Relaxed surfaces of ZrMo3B2C2 (Amm2)

Miller indices refer to the conventional cell with roughly a = 3.2 Å, b = 3.2 Å, c = 17.7 Å. A slab's termination, or an adsorbate's site, needn't be the most stable one. Unless it was free, the lattice is the bulk crystal's, which may come from another functional.

A (110) slab (14 B, 14 C, 21 Mo and 7 Zr atoms), relaxed in r2SCAN:
56
Lattice="4.4801 0 0 0 17.5346 0 0 0 21.7198" pbc="T T F"
C 2.239 0 7.347
Zr 4.477 17.5 7.437
C 0.002 15.272 7.464
Mo 2.253 2.077 7.648
B 0.006 2.736 7.622
B 2.247 12.608 7.652
Mo 0.001 13.299 7.718
Mo 2.244 15.386 7.731
B 1.076 3.867 8.522
C 1.107 8.734 8.5
Zr 3.344 8.718 8.549
B 3.316 11.468 8.52
C 3.346 6.513 8.584
Mo 3.343 4.504 8.735
Mo 1.119 10.837 8.708
Mo 1.109 6.608 8.839
Zr 2.219 0.048 9.744
C 2.205 15.325 9.732
C 4.459 17.434 9.677
Mo 4.468 2.063 9.77
B 2.208 2.723 9.752
B 4.44 12.522 9.758
Mo 2.233 13.261 9.813
Mo 4.454 15.301 9.786
B 3.33 3.771 10.86
Mo 1.09 4.441 10.86
C 1.09 6.547 10.86
Mo 3.33 6.522 10.86
C 3.33 8.664 10.86
Zr 1.09 8.813 10.86
Mo 3.33 10.834 10.86
B 1.09 11.482 10.86
Mo 2.192 2.063 11.95
Mo 4.428 13.261 11.907
Mo 2.206 15.301 11.933
Zr 4.441 0.048 11.975
B 4.452 2.723 11.967
B 2.22 12.522 11.962
C 4.456 15.325 11.988
C 2.202 17.434 12.042
Mo 1.071 6.608 12.881
Mo 3.318 4.504 12.985
Mo 1.062 10.837 13.012
C 3.314 6.513 13.136
B 1.104 3.867 13.198
C 1.074 8.734 13.22
Zr 3.316 8.718 13.171
B 3.345 11.468 13.2
Mo 2.18 13.299 14.002
Mo 4.416 15.386 13.989
Mo 4.408 2.077 14.072
B 2.175 2.736 14.098
B 4.414 12.608 14.067
C 2.178 15.272 14.255
Zr 2.183 17.5 14.283
C 4.422 0 14.373

A (110) slab with N added as an adsorbate (28 B, 28 C, 42 Mo, 1 N and 14 Zr atoms), relaxed in r2SCAN with the first 64 atoms held:
113
Lattice="8.9601 0 0 0 17.5346 0 0 0 21.7198" pbc="T T F"
C 2.239 0 6.097
C 6.719 0 6.097
C 0.002 15.272 6.214
C 4.482 15.272 6.214
Zr 4.477 17.5 6.187
Zr 8.957 17.5 6.187
Mo 2.253 2.077 6.398
Mo 6.733 2.077 6.398
B 0.006 2.736 6.372
B 4.486 2.736 6.372
B 2.247 12.608 6.402
B 6.727 12.608 6.402
Mo 0.001 13.299 6.468
Mo 4.481 13.299 6.468
Mo 2.244 15.386 6.481
Mo 6.724 15.386 6.481
B 1.076 3.867 7.272
B 5.556 3.867 7.272
C 3.346 6.513 7.334
C 7.826 6.513 7.334
C 1.107 8.734 7.25
Zr 3.344 8.718 7.299
C 5.587 8.734 7.25
Zr 7.824 8.718 7.299
B 3.316 11.468 7.27
B 7.796 11.468 7.27
Mo 3.343 4.504 7.485
Mo 7.823 4.504 7.485
Mo 1.119 10.837 7.458
Mo 5.599 10.837 7.458
Mo 1.109 6.608 7.589
Mo 5.589 6.608 7.589
C 4.459 17.434 8.427
C 8.939 17.434 8.427
Zr 2.219 0.048 8.494
Zr 6.699 0.048 8.494
Mo 4.468 2.063 8.52
Mo 8.948 2.063 8.52
B 2.208 2.723 8.502
B 6.688 2.723 8.502
B 4.44 12.522 8.508
B 8.92 12.522 8.508
C 2.205 15.325 8.482
Mo 4.454 15.301 8.536
C 6.685 15.325 8.482
Mo 8.934 15.301 8.536
Mo 2.233 13.261 8.563
Mo 6.713 13.261 8.563
B 3.33 3.771 9.61
B 7.81 3.771 9.61
Mo 1.09 4.441 9.61
Mo 5.57 4.441 9.61
C 1.09 6.547 9.61
Mo 3.33 6.522 9.61
C 5.57 6.547 9.61
Mo 7.81 6.522 9.61
C 3.33 8.664 9.61
C 7.81 8.664 9.61
Zr 1.09 8.813 9.61
Zr 5.57 8.813 9.61
Mo 3.33 10.834 9.61
Mo 7.81 10.834 9.61
B 1.09 11.482 9.61
B 5.57 11.482 9.61
Mo 4.448 13.269 10.642
Zr 4.443 0.046 10.725
Zr 8.919 0.044 10.73
Mo 2.193 2.06 10.701
Mo 6.671 2.068 10.7
B 4.453 2.727 10.718
B 8.933 2.727 10.72
B 2.206 12.528 10.738
B 6.702 12.518 10.711
Mo 8.896 13.251 10.677
Mo 2.205 15.323 10.672
C 4.455 15.328 10.738
Mo 6.676 15.308 10.678
C 8.938 15.317 10.742
C 2.203 17.444 10.789
C 6.684 17.447 10.789
Mo 1.068 6.606 11.627
Mo 5.552 6.616 11.632
Mo 3.314 4.509 11.73
Mo 7.799 4.513 11.731
Mo 1.051 10.839 11.834
Mo 5.527 10.822 11.757
B 5.579 3.866 11.946
C 3.311 6.515 11.893
C 7.794 6.518 11.89
Zr 3.312 8.705 11.912
Zr 7.794 8.722 11.908
B 3.391 11.507 11.851
B 7.745 11.466 11.857
B 1.101 3.871 11.951
C 5.548 8.735 11.985
C 1.074 8.76 11.989
Mo 4.427 15.404 12.746
Mo 8.891 15.457 12.744
Mo 4.407 2.078 12.821
Mo 8.888 2.084 12.824
B 2.18 2.743 12.845
B 6.657 2.751 12.846
B 4.441 12.654 12.805
Mo 2.234 13.253 12.828
Mo 6.65 13.33 12.753
B 8.691 12.459 13.014
C 2.193 15.255 12.994
C 6.667 15.3 13.014
Zr 2.184 17.499 13.033
Zr 6.661 17.526 13.033
C 4.419 0.005 13.131
C 8.905 0.01 13.14
N 0.939 12.009 13.609

A (110) slab with N added as an adsorbate (28 B, 28 C, 42 Mo, 1 N and 14 Zr atoms), relaxed in r2SCAN with the first 64 atoms held:
113
Lattice="8.9601 0 0 0 17.5346 0 0 0 21.7198" pbc="T T F"
C 2.239 0 6.097
C 6.719 0 6.097
C 0.002 15.272 6.214
C 4.482 15.272 6.214
Zr 4.477 17.5 6.187
Zr 8.957 17.5 6.187
Mo 2.253 2.077 6.398
Mo 6.733 2.077 6.398
B 0.006 2.736 6.372
B 4.486 2.736 6.372
B 2.247 12.608 6.402
B 6.727 12.608 6.402
Mo 0.001 13.299 6.468
Mo 4.481 13.299 6.468
Mo 2.244 15.386 6.481
Mo 6.724 15.386 6.481
B 1.076 3.867 7.272
B 5.556 3.867 7.272
C 3.346 6.513 7.334
C 7.826 6.513 7.334
C 1.107 8.734 7.25
Zr 3.344 8.718 7.299
C 5.587 8.734 7.25
Zr 7.824 8.718 7.299
B 3.316 11.468 7.27
B 7.796 11.468 7.27
Mo 3.343 4.504 7.485
Mo 7.823 4.504 7.485
Mo 1.119 10.837 7.458
Mo 5.599 10.837 7.458
Mo 1.109 6.608 7.589
Mo 5.589 6.608 7.589
C 4.459 17.434 8.427
C 8.939 17.434 8.427
Zr 2.219 0.048 8.494
Zr 6.699 0.048 8.494
Mo 4.468 2.063 8.52
Mo 8.948 2.063 8.52
B 2.208 2.723 8.502
B 6.688 2.723 8.502
B 4.44 12.522 8.508
B 8.92 12.522 8.508
C 2.205 15.325 8.482
Mo 4.454 15.301 8.536
C 6.685 15.325 8.482
Mo 8.934 15.301 8.536
Mo 2.233 13.261 8.563
Mo 6.713 13.261 8.563
B 3.33 3.771 9.61
B 7.81 3.771 9.61
Mo 1.09 4.441 9.61
Mo 5.57 4.441 9.61
C 1.09 6.547 9.61
Mo 3.33 6.522 9.61
C 5.57 6.547 9.61
Mo 7.81 6.522 9.61
C 3.33 8.664 9.61
C 7.81 8.664 9.61
Zr 1.09 8.813 9.61
Zr 5.57 8.813 9.61
Mo 3.33 10.834 9.61
Mo 7.81 10.834 9.61
B 1.09 11.482 9.61
B 5.57 11.482 9.61
Zr 4.453 0.045 10.734
Zr 8.912 0.04 10.732
Mo 2.194 2.046 10.692
Mo 6.683 2.08 10.684
B 4.453 2.726 10.735
B 8.93 2.718 10.738
B 2.222 12.518 10.712
B 6.702 12.518 10.712
Mo 4.43 13.252 10.656
Mo 8.915 13.252 10.659
Mo 2.206 15.299 10.681
C 4.458 15.322 10.733
Mo 6.683 15.289 10.686
C 8.935 15.32 10.733
C 2.201 17.435 10.807
C 6.682 17.435 10.823
Mo 1.073 6.626 11.626
Mo 5.546 6.601 11.627
Mo 3.278 4.488 11.747
Mo 7.832 4.554 11.711
Mo 1.065 10.827 11.759
Mo 5.536 10.83 11.755
B 5.522 3.963 11.885
C 3.3 6.503 11.881
C 7.802 6.54 11.891
Zr 3.319 8.714 11.921
Zr 7.791 8.729 11.924
B 3.343 11.462 11.948
B 7.834 11.464 11.941
B 1.081 3.782 11.963
C 1.074 8.737 11.97
C 5.551 8.731 11.967
Mo 4.414 15.346 12.732
Mo 8.895 15.342 12.732
B 4.407 12.593 12.825
B 8.897 12.599 12.824
Mo 6.658 13.247 12.773
Mo 2.182 13.287 12.759
Mo 8.785 2.035 12.872
Mo 4.538 2.075 12.856
B 2.193 2.677 12.85
B 6.639 3.155 12.929
C 6.653 15.204 12.988
C 2.172 15.252 12.991
Zr 2.187 17.5 13.036
C 4.4 17.43 13.079
Zr 6.661 17.445 13.094
C 8.912 17.454 13.083
N 6.605 1.988 13.696

A (110) slab with O added as an adsorbate (28 B, 28 C, 42 Mo, 1 O and 14 Zr atoms), relaxed in r2SCAN with the first 64 atoms held:
113
Lattice="8.9601 0 0 0 17.5346 0 0 0 21.7198" pbc="T T F"
C 2.239 0 6.097
C 6.719 0 6.097
C 0.002 15.272 6.214
C 4.482 15.272 6.214
Zr 4.477 17.5 6.187
Zr 8.957 17.5 6.187
Mo 2.253 2.077 6.398
Mo 6.733 2.077 6.398
B 0.006 2.736 6.372
B 4.486 2.736 6.372
B 2.247 12.608 6.402
B 6.727 12.608 6.402
Mo 0.001 13.299 6.468
Mo 4.481 13.299 6.468
Mo 2.244 15.386 6.481
Mo 6.724 15.386 6.481
B 1.076 3.867 7.272
B 5.556 3.867 7.272
C 3.346 6.513 7.334
C 7.826 6.513 7.334
C 1.107 8.734 7.25
Zr 3.344 8.718 7.299
C 5.587 8.734 7.25
Zr 7.824 8.718 7.299
B 3.316 11.468 7.27
B 7.796 11.468 7.27
Mo 3.343 4.504 7.485
Mo 7.823 4.504 7.485
Mo 1.119 10.837 7.458
Mo 5.599 10.837 7.458
Mo 1.109 6.608 7.589
Mo 5.589 6.608 7.589
C 4.459 17.434 8.427
C 8.939 17.434 8.427
Zr 2.219 0.048 8.494
Zr 6.699 0.048 8.494
Mo 4.468 2.063 8.52
Mo 8.948 2.063 8.52
B 2.208 2.723 8.502
B 6.688 2.723 8.502
B 4.44 12.522 8.508
B 8.92 12.522 8.508
C 2.205 15.325 8.482
Mo 4.454 15.301 8.536
C 6.685 15.325 8.482
Mo 8.934 15.301 8.536
Mo 2.233 13.261 8.563
Mo 6.713 13.261 8.563
B 3.33 3.771 9.61
B 7.81 3.771 9.61
Mo 1.09 4.441 9.61
Mo 5.57 4.441 9.61
C 1.09 6.547 9.61
Mo 3.33 6.522 9.61
C 5.57 6.547 9.61
Mo 7.81 6.522 9.61
C 3.33 8.664 9.61
C 7.81 8.664 9.61
Zr 1.09 8.813 9.61
Zr 5.57 8.813 9.61
Mo 3.33 10.834 9.61
Mo 7.81 10.834 9.61
B 1.09 11.482 9.61
B 5.57 11.482 9.61
Mo 4.442 13.267 10.645
Zr 4.442 0.046 10.724
Zr 8.92 0.043 10.728
Mo 2.193 2.063 10.7
Mo 6.671 2.068 10.7
B 4.452 2.727 10.718
B 8.932 2.727 10.719
B 2.214 12.526 10.725
B 6.699 12.521 10.715
Mo 8.903 13.252 10.685
Mo 2.205 15.313 10.678
C 4.464 15.327 10.731
Mo 6.674 15.306 10.679
C 8.94 15.317 10.742
C 2.202 17.441 10.789
C 6.682 17.445 10.788
Mo 1.07 6.634 11.629
Mo 5.551 6.616 11.632
Mo 3.315 4.511 11.732
Mo 7.798 4.515 11.732
Mo 1.06 10.836 11.803
Mo 5.531 10.823 11.754
B 1.101 3.86 11.943
B 5.582 3.872 11.948
C 3.312 6.519 11.895
C 7.797 6.521 11.891
Zr 3.315 8.717 11.915
Zr 7.792 8.725 11.908
B 3.384 11.494 11.892
B 7.759 11.472 11.87
C 5.55 8.735 11.98
C 1.073 8.764 11.99
Mo 4.426 15.39 12.74
Mo 8.871 15.432 12.745
Mo 4.405 2.08 12.82
Mo 8.886 2.083 12.825
B 2.18 2.75 12.845
B 6.657 2.752 12.847
B 4.424 12.645 12.814
Mo 2.238 13.305 12.784
Mo 6.652 13.321 12.761
B 8.736 12.556 12.98
C 2.195 15.272 12.988
C 6.658 15.294 13.009
Zr 2.183 17.501 13.03
Zr 6.66 17.522 13.032
C 4.419 0.008 13.127
C 8.902 0.012 13.139
O 0.87 12.004 13.652

A (110) slab with O added as an adsorbate (28 B, 28 C, 42 Mo, 1 O and 14 Zr atoms), relaxed in r2SCAN with the first 64 atoms held:
113
Lattice="8.9601 0 0 0 17.5346 0 0 0 21.7198" pbc="T T F"
C 2.239 0 6.097
C 6.719 0 6.097
C 0.002 15.272 6.214
C 4.482 15.272 6.214
Zr 4.477 17.5 6.187
Zr 8.957 17.5 6.187
Mo 2.253 2.077 6.398
Mo 6.733 2.077 6.398
B 0.006 2.736 6.372
B 4.486 2.736 6.372
B 2.247 12.608 6.402
B 6.727 12.608 6.402
Mo 0.001 13.299 6.468
Mo 4.481 13.299 6.468
Mo 2.244 15.386 6.481
Mo 6.724 15.386 6.481
B 1.076 3.867 7.272
B 5.556 3.867 7.272
C 3.346 6.513 7.334
C 7.826 6.513 7.334
C 1.107 8.734 7.25
Zr 3.344 8.718 7.299
C 5.587 8.734 7.25
Zr 7.824 8.718 7.299
B 3.316 11.468 7.27
B 7.796 11.468 7.27
Mo 3.343 4.504 7.485
Mo 7.823 4.504 7.485
Mo 1.119 10.837 7.458
Mo 5.599 10.837 7.458
Mo 1.109 6.608 7.589
Mo 5.589 6.608 7.589
C 4.459 17.434 8.427
C 8.939 17.434 8.427
Zr 2.219 0.048 8.494
Zr 6.699 0.048 8.494
Mo 4.468 2.063 8.52
Mo 8.948 2.063 8.52
B 2.208 2.723 8.502
B 6.688 2.723 8.502
B 4.44 12.522 8.508
B 8.92 12.522 8.508
C 2.205 15.325 8.482
Mo 4.454 15.301 8.536
C 6.685 15.325 8.482
Mo 8.934 15.301 8.536
Mo 2.233 13.261 8.563
Mo 6.713 13.261 8.563
B 3.33 3.771 9.61
B 7.81 3.771 9.61
Mo 1.09 4.441 9.61
Mo 5.57 4.441 9.61
C 1.09 6.547 9.61
Mo 3.33 6.522 9.61
C 5.57 6.547 9.61
Mo 7.81 6.522 9.61
C 3.33 8.664 9.61
C 7.81 8.664 9.61
Zr 1.09 8.813 9.61
Zr 5.57 8.813 9.61
Mo 3.33 10.834 9.61
Mo 7.81 10.834 9.61
B 1.09 11.482 9.61
B 5.57 11.482 9.61
Zr 4.436 0.034 10.723
Zr 8.922 0.048 10.729
Mo 6.654 2.049 10.685
Mo 2.187 2.074 10.718
B 4.447 2.729 10.719
B 8.917 2.714 10.717
B 2.218 12.519 10.712
B 6.699 12.521 10.715
Mo 4.427 13.258 10.662
Mo 8.911 13.257 10.657
Mo 2.199 15.308 10.688
C 4.452 15.321 10.737
Mo 6.676 15.304 10.675
C 8.938 15.328 10.731
C 2.199 17.441 10.802
C 6.683 17.432 10.786
Mo 1.066 6.603 11.629
Mo 5.561 6.595 11.63
Mo 7.794 4.488 11.732
Mo 3.325 4.508 11.766
Mo 1.06 10.831 11.762
Mo 5.536 10.831 11.761
B 1.1 3.882 11.908
C 3.317 6.503 11.881
C 7.794 6.508 11.883
Zr 3.318 8.708 11.92
Zr 7.795 8.713 11.921
B 7.824 11.475 11.947
B 5.602 3.877 11.96
C 1.073 8.732 11.97
C 5.554 8.73 11.97
B 3.338 11.477 11.953
Mo 4.388 15.386 12.741
Mo 8.91 15.368 12.731
Mo 4.492 2.046 12.8
Mo 8.908 2.106 12.843
B 6.684 2.714 12.842
B 4.413 12.603 12.822
B 8.894 12.61 12.823
Mo 2.172 13.3 12.757
Mo 6.658 13.298 12.761
B 2.231 2.808 12.956
C 2.181 15.287 13.002
C 6.637 15.259 12.99
Zr 6.677 17.491 13.03
Zr 2.16 0.026 13.07
C 8.869 17.44 13.083
C 4.419 17.528 13.1
O 1.664 2.085 14.029
